Relaxed structures from a DFT study of Al on Si's site in a stack of amorphous SiO2 between Mo(110) electrodes with 1.8 more O per nm²

They can include metastable forms and reference structures, such as a clean host or a free molecule. Learned potentials proposed many of the starting structures, and made any amorphous part.

A periodic cell (AlMo80O88Si41), relaxed in HSE06:
210
Lattice="10.3305 0 0 -0.961 10.8722 0 0.6395 -0.0669 28.3016" pbc="T T T"
Mo 0.241 2.469 0.043
Mo 0.141 5.164 0
Mo 2.974 1.768 0.134
Mo 8.018 3.125 0.076
Mo 5.338 3.799 0.1
Mo 2.77 4.325 0.108
Mo 7.758 5.91 0.125
Mo 5.114 6.473 0.081
Mo 2.466 7.206 0.094
Mo -0.069 7.814 0.124
Mo 7.368 8.574 0.089
Mo -0.445 10.683 0.07
Mo 8.166 0.472 0.16
Mo 2.11 9.893 0.222
Mo 4.393 0.002 2.172
Mo 9.373 1.399 2.213
Mo 6.731 2.113 2.242
Mo 1.449 3.442 2.225
Mo 9.144 4.117 2.237
Mo 6.52 4.801 2.234
Mo 3.88 5.482 2.2
Mo 8.905 6.818 2.204
Mo 6.234 7.53 2.196
Mo 0.982 8.883 2.245
Mo 8.683 9.541 2.194
Mo 6.025 10.272 2.212
Mo 1.668 0.742 2.279
Mo 4.15 2.744 2.254
Mo 1.218 6.14 2.264
Mo 3.629 8.179 2.251
Mo 8.188 0.394 4.429
Mo 2.904 1.726 4.438
Mo 7.971 3.099 4.437
Mo 2.67 4.452 4.446
Mo 7.707 5.82 4.436
Mo 5.053 6.505 4.447
Mo 2.432 7.176 4.438
Mo -0.219 7.863 4.447
Mo 7.464 8.543 4.428
Mo 4.825 9.217 4.428
Mo -0.474 10.599 4.446
Mo 5.562 1.068 4.451
Mo 0.242 2.452 4.476
Mo 5.306 3.788 4.454
Mo 0.018 5.16 4.468
Mo 2.185 9.903 4.459
Mo 4.359 0.04 6.609
Mo 6.502 4.774 6.642
Mo 3.828 5.496 6.646
Mo 6.26 7.527 6.592
Mo 0.998 8.89 6.616
Mo 1.668 0.752 6.679
Mo 9.376 1.424 6.703
Mo 6.718 2.082 6.686
Mo 4.071 2.764 6.688
Mo 1.446 3.444 6.665
Mo 9.121 4.14 6.703
Mo 1.212 6.146 6.706
Mo 8.882 6.87 6.664
Mo 3.62 8.185 6.67
Mo 8.67 9.578 6.686
Mo 6.038 10.213 6.665
Mo 5.57 0.988 8.73
Mo 2.939 1.653 8.73
Mo 7.689 5.976 8.736
Mo 5.115 6.465 8.71
Mo 4.814 9.292 8.722
Mo 2.157 9.915 8.72
Mo 8.217 0.532 8.812
Mo -0.046 5.12 8.789
Mo -0.248 7.916 8.812
Mo -0.423 10.415 8.836
Mo 0.173 2.571 8.874
Mo 7.84 3.037 8.907
Mo 5.195 3.959 8.891
Mo 2.477 7.294 8.889
Mo 2.614 4.355 8.951
Mo 7.351 8.541 8.964
O 1.834 2.737 9.965
O 9.313 6.337 10.239
O 9.779 0.658 10.305
O 6.421 3.261 10.488
O 4.085 6.974 10.464
O 7.052 8.568 10.833
Si 1.184 8.773 10.805
Si 4.205 5.371 10.889
O 2.622 5 11.219
Si 9.734 6.574 11.845
O 1.803 9.916 11.771
O 0.553 7.718 11.866
Si 9.755 0.613 11.968
Si 6.467 3.929 11.996
O 5.234 4.978 12.109
O 8.033 4.415 12.261
O 0.184 5.226 12.304
Si 7.56 8.629 12.372
O 0.88 0.893 12.512
O 8.808 1.811 12.454
O 8.38 10.022 12.482
Si 1.741 4.799 12.621
O 8.477 7.287 12.607
O 1.859 3.228 12.961
O 4.047 10.02 12.987
O 6.611 2.855 13.225
Si 2.453 10.228 13.228
Si 8.259 3.09 13.285
O 6.35 8.728 13.426
Si 1.708 1.756 13.594
O 3.078 0.89 13.681
O 2.383 5.703 13.716
Si 5.075 9.455 14.115
O 1.945 9.201 14.37
O 9.091 3.351 14.62
O 0.916 1.894 15
O 4.307 8.396 15.042
O 5.465 10.761 14.976
Al 2.342 5.407 15.441
O 5.397 2.369 15.524
Si 2.765 8.446 15.586
Si 10.369 3.116 15.683
O 0.923 4.421 15.807
O 3.831 4.567 15.774
Si 6.236 1.08 16.026
O 2.229 7.035 16.044
O 7.737 1.495 16.399
Si 4.933 3.657 16.416
O 6.335 4.431 16.85
O 2.735 9.473 16.85
O 9.814 2.616 17.155
O 5.299 6.795 17.33
O 5.537 0.642 17.421
Si 8.696 1.55 17.676
O 4.347 3.03 17.807
Si 6.445 5.699 17.833
O 0.334 9.897 17.754
O 9.306 0.087 17.959
O 7.995 6.165 18.061
Si 1.896 10.085 18.056
O 3.135 0.78 18.344
Si 4.548 1.544 18.351
Si 9.389 10.022 18.716
Si 4.507 6.659 18.769
O 2.951 6.191 18.904
O 8.796 8.533 18.912
O 7.848 1.847 19.061
O 0.218 6.527 19.118
Si 8.964 6.942 19.127
O 5.625 5.545 19.281
O 2.242 9.347 19.441
O 4.715 8.078 19.482
O 5.266 1.606 19.801
Si 1.641 6.254 19.886
Si 6.791 1.165 20.105
O 5.869 10.411 20.115
O 9.805 10.694 20.148
O 8.37 6.626 20.6
O 1.486 4.87 20.726
Si 5.211 9.042 20.655
O 1.977 7.367 21.019
Si 2.342 8.943 20.983
O 6.381 8.29 21.48
O 3.845 9.278 21.532
O 7.108 1.653 21.613
Si -0.163 10.504 21.712
Si 7.358 7.031 21.766
O 1.224 9.695 21.87
Si 1.326 4.33 22.226
O 6.467 5.778 22.213
O 8.868 9.757 22.336
O 10.332 3.39 22.358
O 1.03 0.99 22.564
O 2.572 3.352 22.665
O 8.201 7.408 23.102
Si 7.428 1.544 23.166
Si 10.378 2.051 23.281
O 4.933 4.181 23.35
O 1.274 5.546 23.311
O 8.989 1.238 23.4
Si 5.803 5.493 23.634
Si 8.38 8.915 23.609
O 7.254 2.972 23.868
Si 3.595 3.507 23.898
O 6.503 0.479 23.964
O 4.873 6.686 24.169
O 7.053 9.341 24.443
O 9.632 8.974 24.642
O 4.012 2.22 24.794
O 0.452 2.554 24.782
O 6.892 5.265 24.839
O 4.357 9.105 24.777
Si 1.785 5.62 24.859
Si 5.671 10.061 24.928
O 2.956 4.517 24.986
O 2.466 7.104 25.11
Si 4.039 7.575 25.207
Si 7.248 3.753 25.25
O 0.489 5.078 25.751
Si 10.372 3.461 26.095
O 8.649 3.581 26.067
O 6.039 3.183 26.198
Si 9.728 8.944 26.209
Si 4.528 2.364 26.354
O 5.728 10.432 26.522
O 4.588 7.458 26.784
O 0.87 9.239 26.831
O 9.237 7.542 26.928
O 8.805 10.055 27.013
O 2.472 5.572 27.281
Mo 5.515 9.108 28.169
Mo 6.147 0.863 28.278
